Relaxed structures: P63/mmc Ru(0001) on Fm-3m CoSi2(111)

13 cells of Ru(0001) on 7 of CoSi2(111), with [2-750] along [2-31]; the film is strained by +2.0% and +2.0% in the plane and −0.9% along its normal. The learned potential PET-MAD placed the film on the substrate, for up to three pairs of terminations. DFT then relaxed up to 6 Å on each side of the interface, with the rest of the substrate held and the rest of the film rigid, and the same atoms of each slab alone.

The interface (Co28Ru78Si56), relaxed in r2SCAN+rVV10:
162
Lattice="-1.8766 9.7513 0 -7.5065 -6.5009 0 0 0 35.84" pbc="T T F"
Si -7.512 -4.333 6.508
Si -5.635 -1.082 6.508
Si -1.882 -1.083 6.508
Si -7.512 2.168 6.508
Si -3.759 2.168 6.508
Si -5.635 5.418 6.508
Si -1.882 5.418 6.508
Co -5.634 -3.252 7.125
Co -7.511 -0.002 7.125
Co -3.757 -0.002 7.125
Co -0.004 -0.002 7.125
Co -5.634 3.248 7.125
Co -1.881 3.248 7.125
Co -3.757 6.499 7.125
Si -7.51 -2.167 7.902
Si -3.757 -2.167 7.902
Si -5.634 1.083 7.902
Si -1.881 1.083 7.902
Si -7.51 4.333 7.902
Si -3.757 4.333 7.902
Si -1.881 7.584 7.902
Si -5.633 -3.249 9.425
Si -7.509 0.002 9.425
Si -3.756 0.001 9.425
Si -0.003 0.001 9.425
Si -5.633 3.252 9.425
Si -1.879 3.252 9.425
Si -3.756 6.502 9.425
Co -7.513 -2.167 10.198
Co -3.76 -2.167 10.198
Co -5.637 1.084 10.198
Co -1.883 1.084 10.198
Co -7.513 4.334 10.198
Co -3.76 4.334 10.198
Co -1.883 7.585 10.198
Si -7.51 -4.333 10.965
Si -5.633 -1.083 10.965
Si -1.88 -1.083 10.965
Si -7.51 2.168 10.965
Si -3.757 2.168 10.965
Si -5.633 5.418 10.965
Si -1.88 5.418 10.965
Si -7.476 -2.197 12.5
Si -3.748 -2.135 12.496
Si -5.665 1.066 12.496
Si -1.849 1.078 12.49
Si -7.521 4.305 12.49
Si -3.753 4.329 12.483
Si -1.889 7.603 12.489
Co -3.758 2.12 13.229
Co -5.663 5.44 13.225
Co -1.834 5.432 13.23
Co -7.477 -4.368 13.313
Co -5.628 -1.088 13.3
Co -1.862 -1.047 13.305
Co -7.546 2.152 13.307
Si -1.88 3.248 13.922
Si -5.636 3.253 13.924
Si -3.75 6.504 13.922
Si -5.646 -3.238 14.097
Si -7.483 0.007 14.096
Si -3.756 -0.024 14.095
Si -1.876 9.749 14.145
Si -3.78 2.125 15.459
Si -1.823 5.401 15.46
Si -5.639 5.457 15.456
Si -7.499 -4.366 15.591
Si -5.626 -1.091 15.559
Si -1.85 -1.075 15.582
Si -7.528 2.171 15.584
Co -1.927 3.239 16.157
Co -5.606 3.294 16.156
Co -3.717 6.452 16.155
Co -5.697 -3.185 16.528
Co -3.776 -0.107 16.528
Co -7.404 0.02 16.529
Co -9.38 3.244 16.694
Si -3.649 -2.345 17.022
Si -7.697 -2.174 17.022
Si -5.529 1.248 17.019
Si -2.032 1.206 16.988
Si -3.751 4.328 17
Si -7.31 4.401 16.994
Si -1.906 7.375 16.992
Ru -5.617 -1.08 18.413
Ru -2.394 3.367 18.823
Ru -5.272 3.639 18.818
Ru -3.599 5.983 18.824
Ru -4.533 -3.621 18.914
Ru -8.369 -0.77 18.915
Ru -3.978 1.127 18.909
Ru -7.147 -3.384 18.966
Ru -2.882 -1.243 18.957
Ru -6.865 1.371 18.954
Ru -1.212 0.876 19.083
Ru -8.014 3.853 19.085
Ru -2.029 8.258 19.084
Ru -5.348 2.073 20.942
Ru -1.014 4.081 20.946
Ru -3.757 4.329 20.905
Ru -4.914 6.833 20.942
Ru -5.764 -2.64 20.957
Ru -4.227 -0.429 20.953
Ru -6.902 -0.193 20.955
Ru -2.606 1.87 20.996
Ru -6.466 4.568 20.999
Ru -2.205 6.559 20.998
Ru -7.352 -4.902 21.096
Ru -1.477 -0.668 21.093
Ru -8.072 2.301 21.096
Ru -4.477 -3.577 23.081
Ru -7.216 -3.296 23.098
Ru -2.92 -1.338 23.097
Ru -5.63 -1.077 23.072
Ru -8.377 -0.829 23.073
Ru -1.318 0.947 23.106
Ru -4.045 1.173 23.078
Ru -6.761 1.4 23.1
Ru -2.462 3.445 23.06
Ru -5.178 3.665 23.057
Ru -7.913 3.922 23.103
Ru -3.63 5.906 23.062
Ru -2.038 8.148 23.102
Ru -7.37 -4.925 25.2
Ru -5.782 -2.674 25.2
Ru -1.451 -0.674 25.2
Ru -4.194 -0.424 25.2
Ru -6.937 -0.174 25.2
Ru -2.606 1.826 25.2
Ru -5.349 2.076 25.2
Ru -8.092 2.326 25.2
Ru -1.018 4.077 25.2
Ru -3.761 4.327 25.2
Ru -6.504 4.577 25.2
Ru -2.173 6.577 25.2
Ru -4.916 6.827 25.2
Ru -4.482 -3.59 27.332
Ru -7.225 -3.34 27.332
Ru -2.894 -1.34 27.332
Ru -5.637 -1.09 27.332
Ru -8.38 -0.84 27.332
Ru -1.306 0.911 27.332
Ru -4.049 1.161 27.332
Ru -6.792 1.411 27.332
Ru -2.461 3.411 27.332
Ru -5.204 3.661 27.332
Ru -7.947 3.911 27.332
Ru -3.616 5.911 27.332
Ru -2.028 8.162 27.332
Ru -7.369 -4.924 29.361
Ru -5.781 -2.674 29.361
Ru -1.451 -0.674 29.361
Ru -4.193 -0.424 29.361
Ru -6.936 -0.174 29.361
Ru -2.606 1.827 29.361
Ru -5.348 2.077 29.361
Ru -8.091 2.327 29.361
Ru -1.018 4.077 29.361
Ru -3.76 4.327 29.361
Ru -6.503 4.577 29.361
Ru -2.172 6.577 29.361
Ru -4.915 6.827 29.361

The strained slab of P63/mmc Ru(0001) alone (Ru78), relaxed in r2SCAN+rVV10:
78
Lattice="-1.8766 9.7513 0 -7.5065 -6.5009 0 0 0 24" pbc="T T F"
Ru -4.478 -3.589 6.816
Ru -7.221 -3.339 6.816
Ru -2.89 -1.339 6.816
Ru -5.633 -1.089 6.816
Ru -8.376 -0.839 6.816
Ru -1.302 0.911 6.816
Ru -4.045 1.161 6.816
Ru -6.788 1.411 6.816
Ru -2.457 3.411 6.816
Ru -5.2 3.662 6.816
Ru -7.943 3.912 6.816
Ru -3.612 5.912 6.816
Ru -2.024 8.162 6.816
Ru -7.368 -4.925 8.826
Ru -5.78 -2.675 8.826
Ru -1.449 -0.674 8.826
Ru -4.192 -0.424 8.826
Ru -6.935 -0.174 8.826
Ru -2.604 1.826 8.826
Ru -5.347 2.076 8.826
Ru -8.089 2.326 8.826
Ru -1.016 4.076 8.826
Ru -3.759 4.326 8.826
Ru -6.502 4.576 8.826
Ru -2.171 6.577 8.826
Ru -4.914 6.827 8.826
Ru -4.475 -3.577 10.931
Ru -7.218 -3.327 10.931
Ru -2.887 -1.327 10.931
Ru -5.63 -1.077 10.931
Ru -8.373 -0.827 10.931
Ru -1.299 0.923 10.931
Ru -4.042 1.173 10.931
Ru -6.785 1.423 10.931
Ru -2.454 3.424 10.931
Ru -5.197 3.674 10.931
Ru -7.94 3.924 10.931
Ru -3.609 5.924 10.931
Ru -2.021 8.174 10.931
Ru -7.366 -4.926 13.046
Ru -5.778 -2.675 13.046
Ru -1.448 -0.675 13.046
Ru -4.19 -0.425 13.046
Ru -6.933 -0.175 13.046
Ru -2.603 1.825 13.046
Ru -5.345 2.075 13.046
Ru -8.088 2.325 13.046
Ru -1.015 4.075 13.046
Ru -3.757 4.325 13.046
Ru -6.5 4.575 13.046
Ru -2.169 6.576 13.046
Ru -4.912 6.826 13.046
Ru -4.478 -3.591 15.178
Ru -7.221 -3.341 15.178
Ru -2.89 -1.341 15.178
Ru -5.633 -1.091 15.178
Ru -8.376 -0.841 15.178
Ru -1.302 0.909 15.178
Ru -4.045 1.16 15.178
Ru -6.788 1.409 15.178
Ru -2.457 3.41 15.178
Ru -5.2 3.66 15.178
Ru -7.943 3.91 15.178
Ru -3.612 5.91 15.178
Ru -2.024 8.16 15.178
Ru -7.366 -4.926 17.207
Ru -5.778 -2.675 17.207
Ru -1.447 -0.675 17.207
Ru -4.19 -0.425 17.207
Ru -6.933 -0.175 17.207
Ru -2.602 1.825 17.207
Ru -5.345 2.075 17.207
Ru -8.087 2.325 17.207
Ru -1.014 4.076 17.207
Ru -3.757 4.326 17.207
Ru -6.499 4.576 17.207
Ru -2.169 6.576 17.207
Ru -4.912 6.826 17.207
